Relaxed structures from a DFT study of S substituting for Al at the Σ5 (210)[001] symmetric tilt grain boundary in CsCl-type RuAl

They can include metastable forms and reference structures, such as a clean host or a free molecule. Learned potentials proposed many of the starting structures, and made any amorphous part.

A periodic cell (Al101Ru102S), relaxed in r2SCAN with the first 36 atoms held:
204
Lattice="8.9491 0 0 0 13.3405 0 0 0 23.1187" pbc="T T T"
Al 1.492 8.792 0.239
Al 4.475 8.792 0.239
Al 7.458 8.792 0.239
Ru 0 10.866 0.193
Ru 2.983 10.866 0.193
Ru 5.966 10.866 0.193
Al 1.492 2.019 0.323
Al 4.475 2.019 0.323
Al 7.458 2.019 0.323
Ru 0 4.009 0.529
Ru 2.983 4.009 0.529
Ru 5.966 4.009 0.529
Al 1.492 5.805 1.626
Al 4.475 5.805 1.626
Al 7.458 5.805 1.626
Al 1.492 12.457 1.63
Al 4.475 12.457 1.63
Al 7.458 12.457 1.63
Ru 0 7.885 1.984
Ru 2.983 7.885 1.984
Ru 5.966 7.885 1.984
Al 1.492 3.628 21.249
Al 4.475 3.628 21.249
Al 7.458 3.628 21.249
Ru 0 8.159 21.508
Ru 2.983 8.159 21.508
Ru 5.966 8.159 21.508
Ru 0 1.497 21.608
Ru 2.983 1.497 21.608
Ru 5.966 1.497 21.608
Al 1.492 12.789 22.153
Al 4.475 12.789 22.153
Al 7.458 12.789 22.153
Ru 1.492 6.187 22.344
Ru 4.475 6.187 22.344
Ru 7.458 6.187 22.344
Ru 0 1.166 2.051
Ru 2.984 1.167 2.052
Ru 5.966 1.167 2.051
Al 1.492 3.218 2.715
Al 4.475 3.22 2.715
Al 7.458 3.219 2.715
Al 1.492 9.855 2.746
Al 4.479 9.857 2.74
Al 7.454 9.857 2.741
Ru 2.989 5.181 3.466
Ru 5.967 5.169 3.468
Ru 8.944 5.181 3.466
Ru 0 11.79 3.46
Ru 2.984 11.79 3.46
Ru 5.967 11.794 3.46
Al 1.492 0.486 4.094
Al 4.48 0.485 4.093
Al 7.453 0.485 4.092
Al 1.492 7.191 4.085
Al 4.466 7.197 4.066
Al 7.467 7.197 4.067
Ru 2.994 2.475 4.708
Ru 5.966 2.491 4.709
Ru 8.939 2.475 4.708
Ru 2.991 9.152 4.726
Ru 5.966 9.162 4.731
Ru 8.943 9.152 4.726
Al 1.492 4.401 5.338
Al 4.469 4.462 5.449
Al 7.464 4.462 5.449
Al 1.492 11.112 5.512
Al 4.477 11.106 5.519
Al 7.456 11.106 5.519
Ru 5.966 6.51 6.038
Ru 0.001 13.13 6.077
Ru 2.983 13.13 6.077
Ru 5.967 13.131 6.076
Ru 0.065 6.474 6.168
Ru 2.918 6.474 6.169
Al 1.492 1.815 6.701
Al 4.472 1.814 6.697
Al 7.46 1.814 6.697
Al 4.475 8.489 6.715
Al 7.458 8.489 6.715
Al 1.492 8.581 6.678
Ru 5.966 3.78 7.425
Ru 0.058 3.858 7.44
Ru 2.925 3.859 7.44
Ru 2.992 10.406 7.556
Ru 5.966 10.396 7.557
Ru 8.941 10.406 7.556
S 1.491 5.691 7.87
Al 4.568 5.823 7.976
Al 7.365 5.824 7.975
Al 1.492 12.486 8.037
Al 4.48 12.488 8.037
Al 7.454 12.488 8.036
Ru 2.99 1.176 8.721
Ru 5.967 1.173 8.725
Ru 8.943 1.176 8.721
Ru 0.036 7.744 8.779
Ru 2.948 7.745 8.781
Ru 5.966 7.796 8.85
Al 4.473 3.099 9.445
Al 7.46 3.099 9.445
Al 1.492 3.007 9.528
Al 1.492 9.706 9.677
Al 4.444 9.693 9.686
Al 7.489 9.692 9.686
Ru 0.064 5.2 9.855
Ru 2.921 5.2 9.855
Ru 5.967 5.183 9.973
Ru 2.987 11.842 10.047
Ru 5.966 11.829 10.039
Ru 8.946 11.842 10.047
Al 1.492 0.526 10.59
Al 4.485 0.551 10.59
Al 7.448 0.551 10.59
Ru 4.404 7.133 10.796
Ru 7.528 7.133 10.796
Ru 1.491 7.175 10.815
Ru 0.004 2.477 11.741
Ru 2.979 2.477 11.74
Ru 5.966 2.505 11.752
Al 1.492 4.577 11.786
Al 4.429 4.566 11.775
Al 7.504 4.566 11.776
Al 1.492 11.331 11.88
Al 4.479 11.324 11.879
Al 7.453 11.324 11.879
Ru 0.005 9.344 12.093
Ru 2.977 9.344 12.093
Ru 5.966 9.324 12.057
Al 1.491 0.887 13.188
Al 4.477 0.89 13.185
Al 7.455 0.89 13.185
Al 4.472 7.547 13.185
Al 7.461 7.546 13.185
Al 1.492 7.551 13.204
Ru 0.004 5.47 13.55
Ru 2.979 5.47 13.549
Ru 5.966 5.461 13.509
Ru 2.986 12.18 13.607
Ru 5.966 12.175 13.61
Ru 8.946 12.18 13.607
Al 1.492 3.486 14.289
Al 4.482 3.488 14.279
Al 7.451 3.488 14.279
Al 1.492 10.133 14.277
Al 4.474 10.127 14.271
Al 7.458 10.127 14.271
Ru 5.966 1.548 15.02
Ru 2.984 1.551 15.019
Ru 8.948 1.551 15.019
Ru 2.986 8.182 15.032
Ru 5.966 8.18 15.02
Ru 8.946 8.182 15.032
Al 1.492 6.145 15.623
Al 4.482 6.142 15.611
Al 7.451 6.142 15.611
Al 1.492 12.852 15.651
Al 4.474 12.852 15.653
Al 7.458 12.852 15.653
Ru 2.986 4.174 16.275
Ru 5.967 4.174 16.273
Ru 8.947 4.174 16.275
Ru 0 10.856 16.266
Ru 2.984 10.856 16.266
Ru 5.966 10.855 16.264
Al 1.492 8.886 17.013
Al 4.478 8.886 17.011
Al 7.455 8.886 17.011
Al 1.492 2.235 17.079
Al 4.475 2.233 17.08
Al 7.457 2.233 17.079
Ru 0 0.211 17.636
Ru 2.982 0.211 17.636
Ru 5.966 0.209 17.636
Ru 2.986 6.837 17.61
Ru 5.966 6.838 17.61
Ru 8.948 6.837 17.61
Al 1.492 4.846 18.256
Al 4.476 4.847 18.257
Al 7.457 4.847 18.257
Al 1.492 11.525 18.259
Al 4.475 11.525 18.258
Al 7.457 11.525 18.258
Ru 0 9.546 18.999
Ru 2.984 9.546 18.999
Ru 5.967 9.546 19
Ru 0.001 2.944 19.11
Ru 2.984 2.944 19.111
Ru 5.967 2.944 19.11
Al 1.492 7.519 19.525
Al 4.475 7.52 19.526
Al 7.458 7.52 19.526
Al 1.492 0.861 19.597
Al 4.475 0.861 19.596
Al 7.458 0.861 19.596
Ru 0 12.175 20.284
Ru 2.983 12.175 20.284
Ru 5.966 12.175 20.284
Ru 0 5.553 20.361
Ru 2.983 5.553 20.362
Ru 5.967 5.553 20.362
Al 1.492 10.257 21.021
Al 4.475 10.257 21.022
Al 7.458 10.257 21.022

A periodic cell (Al101Ru102S), relaxed in r2SCAN with the first 36 atoms held:
204
Lattice="8.9491 0 0 0 13.3405 0 0 0 23.1187" pbc="T T T"
Al 1.492 8.792 0.239
Al 4.475 8.792 0.239
Al 7.458 8.792 0.239
Ru 0 10.866 0.193
Ru 2.983 10.866 0.193
Ru 5.966 10.866 0.193
Al 1.492 2.019 0.323
Al 4.475 2.019 0.323
Al 7.458 2.019 0.323
Ru 0 4.009 0.529
Ru 2.983 4.009 0.529
Ru 5.966 4.009 0.529
Al 1.492 5.805 1.626
Al 4.475 5.805 1.626
Al 7.458 5.805 1.626
Al 1.492 12.457 1.63
Al 4.475 12.457 1.63
Al 7.458 12.457 1.63
Ru 0 7.885 1.984
Ru 2.983 7.885 1.984
Ru 5.966 7.885 1.984
Al 1.492 3.628 21.249
Al 4.475 3.628 21.249
Al 7.458 3.628 21.249
Ru 0 8.159 21.508
Ru 2.983 8.159 21.508
Ru 5.966 8.159 21.508
Ru 0 1.497 21.608
Ru 2.983 1.497 21.608
Ru 5.966 1.497 21.608
Al 1.492 12.789 22.153
Al 4.475 12.789 22.153
Al 7.458 12.789 22.153
Ru 1.492 6.187 22.344
Ru 4.475 6.187 22.344
Ru 7.458 6.187 22.344
Ru 0.001 1.17 2.054
Ru 2.983 1.17 2.054
Ru 5.966 1.17 2.054
Al 1.492 3.216 2.719
Al 4.472 3.216 2.721
Al 7.461 3.216 2.721
Al 1.492 9.867 2.736
Al 4.473 9.866 2.733
Al 7.46 9.866 2.733
Ru 0.001 5.165 3.467
Ru 2.983 5.164 3.467
Ru 5.966 5.163 3.468
Ru 0 11.806 3.464
Ru 2.984 11.806 3.464
Ru 5.966 11.802 3.461
Al 1.492 0.495 4.101
Al 4.477 0.498 4.097
Al 7.456 0.498 4.097
Al 1.492 7.202 4.056
Al 4.474 7.2 4.057
Al 7.459 7.2 4.057
Ru 0.004 2.487 4.721
Ru 2.98 2.487 4.721
Ru 5.966 2.493 4.715
Ru 0 9.171 4.716
Ru 2.984 9.171 4.716
Ru 5.966 9.172 4.713
Al 1.492 4.453 5.463
Al 4.47 4.456 5.46
Al 7.462 4.456 5.46
Al 1.492 11.112 5.506
Al 4.477 11.116 5.513
Al 7.456 11.116 5.512
Ru 0.004 6.503 6.049
Ru 2.979 6.503 6.049
Ru 5.966 6.503 6.045
Ru 2.988 13.144 6.092
Ru 5.966 13.139 6.085
Ru 8.945 13.144 6.092
Al 1.492 1.81 6.735
Al 4.472 1.82 6.712
Al 7.46 1.82 6.712
Al 1.492 8.499 6.691
Al 4.476 8.493 6.685
Al 7.456 8.493 6.684
Ru 0 3.772 7.462
Ru 2.983 3.772 7.462
Ru 5.966 3.797 7.453
Ru 2.993 10.4 7.542
Ru 5.966 10.401 7.54
Ru 8.938 10.4 7.542
Al 1.492 5.814 7.965
Al 4.467 5.821 7.953
Al 7.465 5.821 7.953
Al 1.492 12.426 7.964
Al 4.477 12.496 8.042
Al 7.456 12.496 8.043
Ru 5.966 1.191 8.733
Ru 0 7.798 8.787
Ru 2.982 7.798 8.788
Ru 5.966 7.792 8.777
Ru 0.047 1.167 8.87
Ru 2.936 1.167 8.87
Al 4.465 3.108 9.496
Al 7.467 3.107 9.495
Al 1.492 3.158 9.528
Al 1.491 9.733 9.657
Al 4.479 9.709 9.675
Al 7.454 9.708 9.676
Ru 5.967 5.206 9.932
Ru 2.997 5.222 9.952
Ru 8.936 5.221 9.952
Ru 5.966 11.822 10.046
Ru 0.016 11.873 10.056
Ru 2.967 11.873 10.056
S 1.491 0.311 10.414
Al 4.556 0.555 10.631
Al 7.377 0.555 10.63
Ru 1.489 7.205 10.773
Ru 4.488 7.196 10.776
Ru 7.445 7.196 10.776
Ru 5.966 2.478 11.758
Al 4.509 4.635 11.813
Al 7.424 4.634 11.813
Al 1.492 4.683 11.806
Ru 3.011 2.676 11.894
Ru 8.921 2.675 11.892
Al 1.492 11.292 11.923
Al 4.466 11.332 11.891
Al 7.466 11.332 11.891
Ru 2.988 9.328 12.092
Ru 5.966 9.345 12.097
Ru 8.944 9.329 12.093
Al 1.492 0.842 12.982
Al 4.449 0.889 13.189
Al 7.482 0.889 13.189
Al 1.492 7.541 13.195
Al 4.482 7.545 13.194
Al 7.451 7.546 13.194
Ru 2.995 5.486 13.571
Ru 5.966 5.48 13.594
Ru 8.938 5.486 13.571
Ru -0.001 12.168 13.628
Ru 2.984 12.168 13.628
Ru 5.966 12.182 13.615
Al 1.492 3.466 14.206
Al 4.454 3.467 14.26
Al 7.478 3.467 14.26
Al 1.492 10.12 14.3
Al 4.479 10.128 14.282
Al 7.454 10.128 14.282
Ru 0.035 1.534 14.981
Ru 2.948 1.534 14.981
Ru 5.966 1.545 15.009
Ru 2.987 8.181 15.032
Ru 5.966 8.184 15.037
Ru 8.946 8.181 15.032
Al 1.492 6.146 15.622
Al 4.47 6.144 15.637
Al 7.463 6.144 15.637
Al 1.491 12.851 15.652
Al 4.47 12.864 15.658
Al 7.462 12.864 15.658
Ru 0.01 4.162 16.264
Ru 2.975 4.162 16.264
Ru 5.967 4.161 16.265
Ru 2.986 10.854 16.279
Ru 5.966 10.86 16.27
Ru 8.946 10.854 16.279
Al 1.492 8.881 17.014
Al 4.476 8.882 17.017
Al 7.457 8.882 17.017
Al 1.492 2.222 17.067
Al 4.462 2.223 17.054
Al 7.471 2.223 17.054
Ru 0.001 0.207 17.637
Ru 2.982 0.207 17.637
Ru 5.966 0.213 17.636
Ru 0.003 6.831 17.617
Ru 2.982 6.83 17.617
Ru 5.967 6.831 17.619
Al 4.474 4.836 18.248
Al 7.459 4.836 18.248
Al 1.492 4.838 18.254
Al 1.492 11.523 18.264
Al 4.478 11.526 18.264
Al 7.454 11.526 18.264
Ru 0 9.544 19.002
Ru 2.984 9.544 19.002
Ru 5.967 9.544 19.002
Ru 0 2.94 19.105
Ru 2.985 2.94 19.105
Ru 5.967 2.939 19.102
Al 1.492 7.518 19.529
Al 4.474 7.517 19.529
Al 7.459 7.517 19.529
Al 1.492 0.861 19.598
Al 4.474 0.861 19.596
Al 7.458 0.862 19.596
Ru 0 12.173 20.286
Ru 2.983 12.173 20.286
Ru 5.966 12.175 20.286
Ru 0 5.55 20.362
Ru 2.984 5.55 20.362
Ru 5.966 5.55 20.36
Al 1.492 10.257 21.023
Al 4.475 10.257 21.022
Al 7.457 10.257 21.022

A periodic cell (Al101Ru102S), relaxed in r2SCAN with the first 36 atoms held:
204
Lattice="8.9491 0 0 0 13.3405 0 0 0 23.1187" pbc="T T T"
Al 1.492 8.792 0.239
Al 4.475 8.792 0.239
Al 7.458 8.792 0.239
Ru 0 10.866 0.193
Ru 2.983 10.866 0.193
Ru 5.966 10.866 0.193
Al 1.492 2.019 0.323
Al 4.475 2.019 0.323
Al 7.458 2.019 0.323
Ru 0 4.009 0.529
Ru 2.983 4.009 0.529
Ru 5.966 4.009 0.529
Al 1.492 5.805 1.626
Al 4.475 5.805 1.626
Al 7.458 5.805 1.626
Al 1.492 12.457 1.63
Al 4.475 12.457 1.63
Al 7.458 12.457 1.63
Ru 0 7.885 1.984
Ru 2.983 7.885 1.984
Ru 5.966 7.885 1.984
Al 1.492 3.628 21.249
Al 4.475 3.628 21.249
Al 7.458 3.628 21.249
Ru 0 8.159 21.508
Ru 2.983 8.159 21.508
Ru 5.966 8.159 21.508
Ru 0 1.497 21.608
Ru 2.983 1.497 21.608
Ru 5.966 1.497 21.608
Al 1.492 12.789 22.153
Al 4.475 12.789 22.153
Al 7.458 12.789 22.153
Ru 1.492 6.187 22.344
Ru 4.475 6.187 22.344
Ru 7.458 6.187 22.344
Ru 0 1.172 2.053
Ru 2.983 1.172 2.053
Ru 5.966 1.172 2.051
Al 1.492 3.222 2.718
Al 4.473 3.222 2.717
Al 7.459 3.222 2.717
Al 1.492 9.859 2.738
Al 4.48 9.86 2.732
Al 7.453 9.86 2.732
Ru -0.001 11.801 3.444
Ru 2.985 11.801 3.444
Ru 5.966 11.803 3.438
Ru 0 5.172 3.472
Ru 2.984 5.172 3.472
Ru 5.966 5.168 3.469
Al 1.492 0.495 4.094
Al 4.48 0.499 4.089
Al 7.452 0.499 4.09
Al 1.492 7.203 4.057
Al 4.477 7.198 4.061
Al 7.455 7.198 4.061
Ru 0 2.492 4.712
Ru 2.984 2.492 4.713
Ru 5.966 2.496 4.713
Ru 2.996 9.17 4.713
Ru 5.967 9.158 4.72
Ru 8.937 9.17 4.713
Al 1.491 4.461 5.458
Al 4.476 4.46 5.461
Al 7.457 4.46 5.461
Al 1.492 11.128 5.46
Al 4.506 11.13 5.459
Al 7.427 11.131 5.459
Ru 2.988 6.503 6.064
Ru 5.966 6.507 6.069
Ru 8.943 6.503 6.065
Ru 2.999 13.134 6.063
Ru 8.934 13.134 6.063
Ru 5.966 13.151 6.08
Al 1.492 8.453 6.614
Al 1.492 1.819 6.707
Al 4.473 1.828 6.713
Al 7.46 1.827 6.713
Al 4.478 8.486 6.72
Al 7.454 8.486 6.72
Ru 0.005 3.802 7.453
Ru 2.977 3.802 7.453
Ru 5.966 3.805 7.453
Ru 0.012 10.403 7.475
Ru 2.971 10.403 7.475
Ru 5.966 10.412 7.51
Al 4.462 5.841 7.988
Al 7.471 5.841 7.988
Al 1.491 5.854 7.985
Al 4.485 12.469 8.037
Al 7.448 12.469 8.037
Al 1.492 12.568 7.969
Ru 2.988 1.143 8.743
Ru 8.945 1.143 8.744
Ru 5.966 1.152 8.736
Ru 5.966 7.767 8.838
Ru 0.076 7.893 8.906
Ru 2.904 7.894 8.906
S 1.492 9.917 9.13
Al 1.492 3.058 9.471
Al 4.482 3.072 9.467
Al 7.45 3.072 9.467
Al 4.574 9.7 9.675
Al 7.358 9.7 9.675
Ru 2.987 5.18 9.945
Ru 8.946 5.18 9.945
Ru 5.966 5.184 9.967
Ru 0.048 11.701 9.984
Ru 2.937 11.701 9.984
Ru 5.966 11.839 10.086
Al 1.492 0.475 10.598
Al 4.462 0.512 10.601
Al 7.47 0.512 10.601
Ru 4.443 7.157 10.827
Ru 7.485 7.157 10.828
Ru 1.491 7.074 10.897
Ru 0 2.443 11.727
Ru 2.982 2.442 11.727
Ru 5.966 2.454 11.754
Al 1.492 4.527 11.801
Al 4.471 4.526 11.805
Al 7.462 4.526 11.805
Al 1.492 11.237 11.904
Al 4.423 11.282 11.876
Al 7.509 11.283 11.876
Ru 5.966 9.325 12.113
Ru 2.987 9.252 12.164
Ru 8.945 9.252 12.164
Al 1.491 0.876 13.191
Al 4.468 0.871 13.192
Al 7.464 0.87 13.192
Al 4.499 7.504 13.224
Al 7.434 7.504 13.224
Al 1.492 7.506 13.26
Ru 0.001 5.438 13.557
Ru 2.983 5.439 13.557
Ru 5.966 5.424 13.558
Ru 0.009 12.155 13.624
Ru 2.974 12.155 13.623
Ru 5.966 12.16 13.564
Al 1.492 3.468 14.315
Al 4.473 3.463 14.313
Al 7.46 3.463 14.313
Al 1.492 10.101 14.312
Al 4.483 10.113 14.284
Al 7.449 10.113 14.284
Ru 0.001 1.527 15.029
Ru 2.981 1.527 15.029
Ru 5.966 1.527 15.022
Ru 2.995 8.16 15.057
Ru 5.966 8.159 15.056
Ru 8.937 8.16 15.057
Al 1.492 6.122 15.643
Al 4.475 6.116 15.637
Al 7.458 6.116 15.637
Al 4.484 12.83 15.647
Al 7.448 12.83 15.646
Al 1.492 12.833 15.663
Ru 0 4.155 16.295
Ru 2.984 4.155 16.295
Ru 5.966 4.155 16.295
Ru 2.987 10.842 16.277
Ru 5.966 10.842 16.272
Ru 8.945 10.843 16.277
Al 1.492 8.873 17.024
Al 4.476 8.876 17.031
Al 7.457 8.876 17.031
Al 1.492 2.217 17.089
Al 4.476 2.217 17.087
Al 7.456 2.217 17.087
Ru 2.986 0.196 17.639
Ru 5.966 0.196 17.638
Ru 8.946 0.195 17.639
Ru 0 6.824 17.624
Ru 2.984 6.824 17.624
Ru 5.967 6.824 17.624
Al 1.492 4.834 18.271
Al 4.475 4.834 18.272
Al 7.458 4.834 18.272
Al 1.492 11.515 18.265
Al 4.476 11.515 18.266
Al 7.456 11.515 18.266
Ru 0.002 9.54 19.007
Ru 2.982 9.54 19.008
Ru 5.966 9.54 19.008
Ru 0 2.932 19.117
Ru 2.984 2.932 19.117
Ru 5.966 2.932 19.118
Al 1.492 7.512 19.533
Al 4.475 7.513 19.533
Al 7.458 7.513 19.533
Al 1.492 0.851 19.597
Al 4.475 0.851 19.599
Al 7.457 0.851 19.599
Ru 0.001 12.17 20.288
Ru 2.983 12.17 20.288
Ru 5.966 12.17 20.289
Ru 0 5.547 20.368
Ru 2.984 5.547 20.368
Ru 5.966 5.548 20.368
Al 1.492 10.257 21.027
Al 4.474 10.256 21.027
Al 7.458 10.256 21.026

A slab (Al101Ru102S, net moment 1.7 μB), relaxed in r2SCAN with the first 36 atoms held:
204
Lattice="8.9491 0 0 0 13.3405 0 0 0 34.93" pbc="T T F"
Al 1.495 3.651 14.6
Al 4.478 3.651 14.6
Al 7.461 3.651 14.6
Ru 0.003 8.196 14.879
Ru 2.986 8.196 14.879
Ru 5.969 8.196 14.879
Ru 0.003 1.522 14.97
Ru 2.986 1.522 14.97
Ru 5.969 1.522 14.97
Al 1.495 12.817 15.51
Al 4.478 12.817 15.51
Al 7.461 12.817 15.51
Ru 1.495 6.225 15.707
Ru 4.478 6.225 15.707
Ru 7.461 6.225 15.707
Ru 0.003 10.901 16.637
Ru 2.986 10.901 16.637
Ru 5.969 10.901 16.637
Al 1.495 8.833 16.731
Al 4.478 8.833 16.731
Al 7.461 8.833 16.731
Al 1.495 2.046 16.805
Al 4.478 2.046 16.805
Al 7.461 2.046 16.805
Ru 0.003 4.036 16.999
Ru 2.986 4.036 16.999
Ru 5.969 4.036 16.999
Al 1.495 5.83 18.106
Al 4.478 5.83 18.106
Al 7.461 5.83 18.106
Al 1.495 12.474 18.094
Al 4.478 12.474 18.094
Al 7.461 12.474 18.094
Ru 0.003 7.904 18.471
Ru 2.986 7.904 18.471
Ru 5.969 7.904 18.471
Al 1.494 7.335 6.501
Al 4.487 7.344 6.505
Al 7.45 7.345 6.505
S 1.494 0.608 6.555
Al 4.576 0.721 6.553
Al 7.362 0.72 6.553
Ru 5.969 5.444 7.023
Ru 2.997 5.459 7.013
Ru 8.94 5.46 7.013
Ru 5.968 12.141 7.026
Ru 0.038 12.226 7.058
Ru 2.951 12.227 7.058
Al 4.456 3.518 7.734
Al 7.483 3.517 7.733
Al 1.496 10.214 7.696
Al 4.466 10.198 7.694
Al 7.47 10.199 7.694
Al 1.493 3.599 7.753
Ru 0.06 1.545 8.226
Ru 2.928 1.547 8.224
Ru 0.007 8.222 8.277
Ru 2.982 8.221 8.278
Ru 5.969 8.224 8.278
Ru 5.969 1.578 8.378
Al 1.494 6.173 9.003
Al 4.473 6.175 9.002
Al 7.465 6.175 9.002
Al 4.474 12.862 9.029
Al 7.463 12.862 9.029
Al 1.495 12.845 9.097
Ru 0 4.175 9.707
Ru 2.988 4.175 9.707
Ru 5.969 4.182 9.692
Ru 0 10.864 9.673
Ru 2.989 10.864 9.673
Ru 5.969 10.865 9.672
Al 1.494 8.876 10.325
Al 4.479 8.875 10.325
Al 7.46 8.875 10.325
Al 1.494 2.227 10.403
Al 4.47 2.234 10.427
Al 7.469 2.234 10.427
Ru 2.992 0.232 10.999
Ru 5.969 0.219 11.001
Ru 8.946 0.232 10.999
Ru 0.003 6.858 10.976
Ru 2.986 6.857 10.976
Ru 5.97 6.859 10.975
Al 4.481 4.874 11.649
Al 7.458 4.874 11.649
Al 1.495 11.546 11.645
Al 4.478 11.544 11.643
Al 7.461 11.544 11.643
Al 1.495 4.875 11.65
Ru 0.004 9.557 12.339
Ru 2.986 9.557 12.339
Ru 5.97 9.558 12.34
Ru 0.006 2.959 12.466
Ru 2.984 2.96 12.466
Ru 5.97 2.963 12.47
Al 1.495 7.551 12.892
Al 4.478 7.551 12.891
Al 7.461 7.551 12.891
Al 1.495 0.891 12.957
Al 4.481 0.892 12.96
Al 7.457 0.892 12.96
Ru 0.003 12.208 13.644
Ru 2.986 12.208 13.644
Ru 5.969 12.205 13.647
Ru 0.003 5.59 13.729
Ru 2.987 5.59 13.73
Ru 5.97 5.59 13.731
Al 1.495 10.283 14.361
Al 4.476 10.283 14.363
Al 7.462 10.283 14.363
Ru 0.003 1.187 18.533
Ru 2.986 1.187 18.533
Ru 5.969 1.187 18.533
Al 1.495 3.24 19.198
Al 4.478 3.24 19.197
Al 7.461 3.24 19.197
Al 1.495 9.862 19.256
Al 4.479 9.863 19.254
Al 7.46 9.863 19.254
Ru 0.004 5.191 19.944
Ru 2.986 5.19 19.944
Ru 5.97 5.19 19.943
Ru 0.004 11.813 19.919
Ru 2.986 11.814 19.919
Ru 5.97 11.814 19.919
Al 1.495 0.504 20.577
Al 4.478 0.503 20.577
Al 7.461 0.504 20.578
Al 1.495 7.211 20.563
Al 4.478 7.21 20.562
Al 7.461 7.21 20.562
Ru 0.003 2.505 21.189
Ru 2.986 2.505 21.188
Ru 5.97 2.506 21.188
Ru 0.002 9.168 21.23
Ru 2.989 9.169 21.229
Ru 5.97 9.168 21.23
Al 1.495 4.487 21.914
Al 4.479 4.487 21.914
Al 7.46 4.487 21.914
Al 1.495 11.144 21.946
Al 4.479 11.145 21.946
Al 7.461 11.144 21.946
Ru 0.003 6.517 22.576
Ru 2.988 6.516 22.575
Ru 5.97 6.516 22.573
Ru 0.004 13.147 22.566
Ru 2.986 13.147 22.566
Ru 5.97 13.147 22.566
Al 1.495 1.827 23.182
Al 4.48 1.827 23.181
Al 7.459 1.827 23.182
Al 1.496 8.498 23.22
Al 4.482 8.495 23.233
Al 7.457 8.495 23.232
Ru 0.001 3.82 23.885
Ru 2.988 3.82 23.885
Ru 5.969 3.822 23.887
Ru 0.004 10.452 23.942
Ru 2.987 10.453 23.942
Ru 5.97 10.454 23.944
Al 1.496 5.826 24.502
Al 4.482 5.831 24.51
Al 7.457 5.831 24.509
Al 1.495 12.466 24.57
Al 4.479 12.463 24.569
Al 7.461 12.463 24.569
Ru 0.001 1.121 25.17
Ru 2.99 1.12 25.17
Ru 5.97 1.118 25.172
Ru 0.014 7.797 25.362
Ru 2.977 7.796 25.364
Ru 5.97 7.791 25.381
Al 1.497 3.061 25.828
Al 4.488 3.072 25.835
Al 7.451 3.071 25.834
Al 1.496 9.877 25.922
Al 4.477 9.861 25.924
Al 7.463 9.862 25.924
Ru 0.008 5.102 26.471
Ru 2.982 5.104 26.473
Ru 5.97 5.135 26.497
Ru 0.001 11.911 26.662
Ru 2.992 11.91 26.662
Ru 5.971 11.903 26.664
Al 1.496 0.567 27.179
Al 4.482 0.569 27.185
Al 7.458 0.569 27.184
Ru 1.491 7.078 27.326
Ru 4.423 7.084 27.335
Ru 7.522 7.084 27.333
Ru 0.005 2.545 27.847
Ru 2.987 2.545 27.849
Ru 5.97 2.547 27.858
Ru 0.021 9.134 27.89
Ru 2.971 9.132 27.889
Ru 5.972 9.09 27.878
Al 1.496 4.475 28.375
Al 4.473 4.478 28.381
Al 7.468 4.477 28.38
Al 4.485 11.036 28.426
Al 7.456 11.038 28.426
Al 1.496 11.071 28.432
